Relaxed structures: P-62m NaO(0001) on P-3m1 HfS2(0001)

2 cells of NaO(0001) on 6 of HfS2(0001), with [11-20] along [1-100]; the film is strained by +3.0% and +3.0% in the plane and −1.2% along its normal. The learned potential PET-MAD placed the film on the substrate, for up to three pairs of terminations. DFT then relaxed up to 6 Å on each side of the interface, with the rest of the substrate held and the rest of the film rigid, and the same atoms of each slab alone.

The interface (24 Hf, 60 Na, 60 O and 48 S atoms), relaxed in r2SCAN+rVV10:
192
Lattice="0 6.287 0 -10.8895 0 0 0 0 60.48" pbc="T T F"
S -9.076 1.04 7.471
S -5.446 1.04 7.471
S -1.817 1.04 7.471
S -7.261 4.183 7.471
S -3.631 4.183 7.471
S -0.002 4.183 7.471
Hf -9.08 3.13 8.907
Hf -5.45 3.13 8.907
Hf -1.82 3.13 8.907
Hf -7.265 6.273 8.907
Hf -3.635 6.273 8.907
Hf -0.005 6.273 8.907
S -7.263 2.088 10.341
S -3.633 2.088 10.341
S -0.003 2.088 10.341
S -9.078 5.232 10.341
S -5.448 5.232 10.341
S -1.818 5.232 10.341
S -9.075 1.048 13.352
S -5.445 1.048 13.352
S -1.815 1.048 13.352
S -7.26 4.191 13.352
S -3.63 4.191 13.352
S 0 4.191 13.352
Hf -7.26 0 14.788
Hf -3.63 0 14.788
Hf 0 0 14.788
Hf -9.075 3.143 14.788
Hf -5.445 3.143 14.788
Hf -1.815 3.143 14.788
S -7.26 2.096 16.224
S -3.63 2.096 16.224
S 0 2.096 16.224
S -9.075 5.239 16.224
S -5.445 5.239 16.224
S -1.815 5.239 16.224
S -9.075 1.048 19.238
S -5.445 1.048 19.238
S -1.815 1.048 19.238
S -7.26 4.191 19.238
S -3.63 4.191 19.238
S 0 4.191 19.238
Hf -7.26 0 20.673
Hf -3.63 0 20.673
Hf 0 0 20.673
Hf -9.075 3.143 20.673
Hf -5.445 3.143 20.673
Hf -1.815 3.143 20.673
S -7.26 2.096 22.109
S -3.63 2.096 22.109
S 0 2.096 22.109
S -9.075 5.239 22.109
S -5.445 5.239 22.109
S -1.815 5.239 22.109
S -9.071 1.04 25.088
S -5.482 1.035 25.079
S -1.814 1.036 25.054
S -10.887 4.186 25.065
S -7.266 4.202 25.089
S -3.654 4.187 25.054
Hf -3.647 0.004 26.462
Hf -5.464 3.138 26.5
Hf -1.833 3.138 26.46
Hf -9.066 3.151 26.508
Hf -10.887 6.278 26.489
Hf -7.279 0.007 26.552
S -3.638 2.09 27.943
S -0.004 2.108 27.946
S -7.265 2.111 27.997
S -9.099 5.24 27.999
S -5.44 5.241 27.984
S -1.835 5.228 27.951
Na -1.676 1.03 29.88
Na -3.811 4.205 30.127
Na -10.825 3.971 30.321
O -1.952 3.119 30.93
O -10.712 0.243 31.108
O -3.102 2.253 31.102
O -1.023 5.729 31.308
O -4.779 5.436 31.841
Na -8.824 1.162 32.05
O -9.284 3.275 32.025
Na -4.613 1.446 32.452
Na -1.214 1.554 32.535
Na -6.742 4.477 32.553
Na -2.625 4.628 32.605
Na -10.303 5.034 32.807
O -10.114 2.749 33.192
O -4.661 5.631 33.334
O -6.381 2.571 33.887
O -8.345 5.787 33.857
O -2.787 2.599 34.02
O -1.063 5.831 34.099
Na -6.356 0.41 34.635
Na -8.423 3.503 34.553
Na -10.097 0.79 34.743
Na -4.627 3.798 34.694
Na -3.03 0.432 34.765
Na -0.854 3.603 34.776
O -6.449 2.592 35.422
O -8.314 5.752 35.395
O -2.812 2.619 35.545
O -1.026 5.788 35.619
O -10.101 2.623 36.141
O -4.657 5.766 36.141
Na -8.139 1.485 36.908
Na -1.174 1.48 36.908
Na -4.653 1.752 36.907
Na -6.619 4.624 36.908
Na -2.694 4.629 36.908
Na -10.097 4.895 36.907
O -10.1 2.621 37.673
O -4.655 5.765 37.673
O -6.47 2.621 38.309
O -2.839 2.622 38.31
O -8.284 5.765 38.31
O -1.025 5.764 38.309
Na -6.314 0.437 39.083
Na -2.998 0.433 39.082
Na -10.1 0.71 39.083
Na -8.443 3.577 39.082
Na -0.869 3.58 39.083
Na -4.655 3.854 39.083
O -6.471 2.622 39.855
O -2.841 2.621 39.855
O -8.286 5.764 39.855
O -1.026 5.766 39.855
O -10.101 2.623 40.49
O -4.657 5.766 40.49
Na -8.139 1.485 41.257
Na -1.174 1.48 41.257
Na -4.653 1.752 41.257
Na -6.619 4.624 41.257
Na -2.694 4.629 41.257
Na -10.097 4.895 41.257
O -10.1 2.621 42.022
O -4.655 5.765 42.022
O -6.47 2.621 42.658
O -2.839 2.622 42.659
O -8.284 5.765 42.659
O -1.025 5.764 42.658
Na -6.314 0.437 43.432
Na -2.998 0.433 43.432
Na -10.1 0.71 43.432
Na -8.443 3.577 43.432
Na -0.869 3.58 43.432
Na -4.655 3.854 43.432
O -6.471 2.622 44.204
O -2.841 2.621 44.204
O -8.286 5.764 44.204
O -1.026 5.766 44.204
O -10.101 2.623 44.84
O -4.657 5.766 44.84
Na -8.139 1.485 45.607
Na -1.174 1.48 45.607
Na -4.653 1.752 45.606
Na -6.619 4.624 45.607
Na -2.694 4.629 45.607
Na -10.097 4.895 45.606
O -10.1 2.621 46.371
O -4.655 5.765 46.371
O -6.44 2.598 46.924
O -8.284 5.725 47.037
O -2.818 2.68 47.14
O -1.091 5.789 47.071
Na -6.319 0.415 47.741
Na -4.69 3.895 47.744
Na -3.061 0.486 47.771
Na -8.417 3.547 47.777
Na -10.11 0.585 47.867
Na -0.782 3.637 47.879
O -6.46 2.611 48.456
O -8.234 5.686 48.573
O -1.149 5.8 48.606
O -2.85 2.695 48.678
O -10.064 2.516 49.215
O -4.684 5.866 49.163
Na -8.095 1.374 49.784
Na -1.207 1.475 49.799
Na -4.752 1.88 49.824
Na -2.812 4.729 49.858
Na -6.379 4.643 50.129
Na -9.243 4.391 50.471
O -4.367 6.114 50.643
O -10.369 2.448 50.713
O -7.325 2.795 51.324
O -7.902 5.949 51.525
O -5.816 2.979 51.568
Na -6.021 0.833 52.073
Na -9.037 1.522 52.269
Na -6.988 4.23 52.928
O -7.809 6.202 53.047

The strained slab of P-62m NaO(0001) alone (60 Na and 60 O atoms), relaxed in r2SCAN+rVV10:
120
Lattice="0 6.287 0 -10.8895 0 0 0 0 38.4" pbc="T T F"
O -2.322 3.03 7.391
Na -1.516 1.056 7.499
Na -3.544 4.634 8.155
Na -0.557 3.963 8.373
O -2.436 2.768 8.908
O -0.299 6.117 8.855
O -1.799 5.889 9.105
O -9.814 2.956 9.822
O -4.827 5.532 9.754
Na -3.751 1.223 9.991
Na -0.895 1.49 10.293
Na -8.247 1.591 10.595
Na -2.651 4.503 10.644
Na -10.195 5.012 10.623
Na -6.605 4.621 10.655
O -10.107 2.714 11.305
O -4.601 5.668 11.256
O -8.278 5.835 11.789
O -2.78 2.537 11.892
O -6.579 2.66 11.864
O -1.005 5.738 12.003
Na -6.205 0.496 12.58
Na -4.644 3.728 12.597
Na -2.959 0.391 12.679
Na -10.122 0.751 12.702
Na -0.861 3.54 12.706
Na -8.495 3.632 12.688
O -8.243 5.825 13.327
O -6.519 2.645 13.399
O -2.826 2.571 13.429
O -0.976 5.734 13.534
O -10.082 2.615 14.088
O -4.637 5.758 14.088
Na -8.119 1.477 14.854
Na -1.155 1.472 14.854
Na -4.633 1.744 14.854
Na -6.6 4.616 14.854
Na -2.675 4.621 14.854
Na -10.078 4.887 14.854
O -10.08 2.614 15.619
O -4.636 5.757 15.619
O -6.45 2.613 16.255
O -2.82 2.614 16.256
O -8.265 5.758 16.256
O -1.006 5.757 16.255
Na -6.295 0.429 17.029
Na -2.979 0.425 17.029
Na -10.081 0.702 17.029
Na -8.424 3.569 17.029
Na -0.85 3.573 17.029
Na -4.636 3.846 17.029
O -6.452 2.614 17.801
O -2.822 2.613 17.801
O -8.266 5.756 17.801
O -1.007 5.758 17.801
O -10.082 2.615 18.437
O -4.637 5.758 18.437
Na -8.119 1.477 19.204
Na -1.155 1.472 19.204
Na -4.633 1.744 19.203
Na -6.6 4.616 19.204
Na -2.675 4.621 19.204
Na -10.078 4.887 19.203
O -10.08 2.614 19.968
O -4.636 5.757 19.968
O -6.45 2.613 20.605
O -2.82 2.614 20.605
O -8.265 5.758 20.605
O -1.006 5.757 20.605
Na -6.295 0.429 21.379
Na -2.979 0.425 21.378
Na -10.081 0.702 21.378
Na -8.424 3.569 21.378
Na -0.85 3.573 21.379
Na -4.636 3.846 21.378
O -6.452 2.614 22.15
O -2.822 2.613 22.15
O -8.266 5.756 22.15
O -1.007 5.758 22.15
O -10.082 2.615 22.786
O -4.637 5.758 22.786
Na -8.119 1.477 23.553
Na -1.155 1.472 23.553
Na -4.633 1.744 23.552
Na -6.6 4.616 23.553
Na -2.675 4.621 23.553
Na -10.078 4.887 23.552
O -10.08 2.614 24.317
O -4.636 5.757 24.317
O -6.421 2.59 24.871
O -8.265 5.718 24.983
O -1.072 5.781 25.017
O -2.799 2.672 25.086
Na -6.3 0.408 25.687
Na -3.042 0.478 25.717
Na -8.398 3.54 25.723
Na -4.671 3.888 25.69
Na -10.091 0.577 25.813
Na -0.763 3.629 25.825
O -6.441 2.603 26.402
O -8.214 5.678 26.519
O -2.831 2.687 26.624
O -1.13 5.792 26.552
O -4.665 5.858 27.109
O -10.045 2.508 27.161
Na -8.076 1.367 27.73
Na -1.188 1.467 27.745
Na -4.733 1.873 27.77
Na -2.792 4.722 27.804
Na -6.359 4.635 28.076
Na -9.223 4.383 28.418
O -4.348 6.107 28.59
O -10.35 2.44 28.659
O -7.306 2.787 29.27
O -5.797 2.971 29.515
O -7.883 5.941 29.471
Na -6.002 0.825 30.019
Na -9.018 1.514 30.215
Na -6.969 4.222 30.874
O -7.79 6.194 30.993
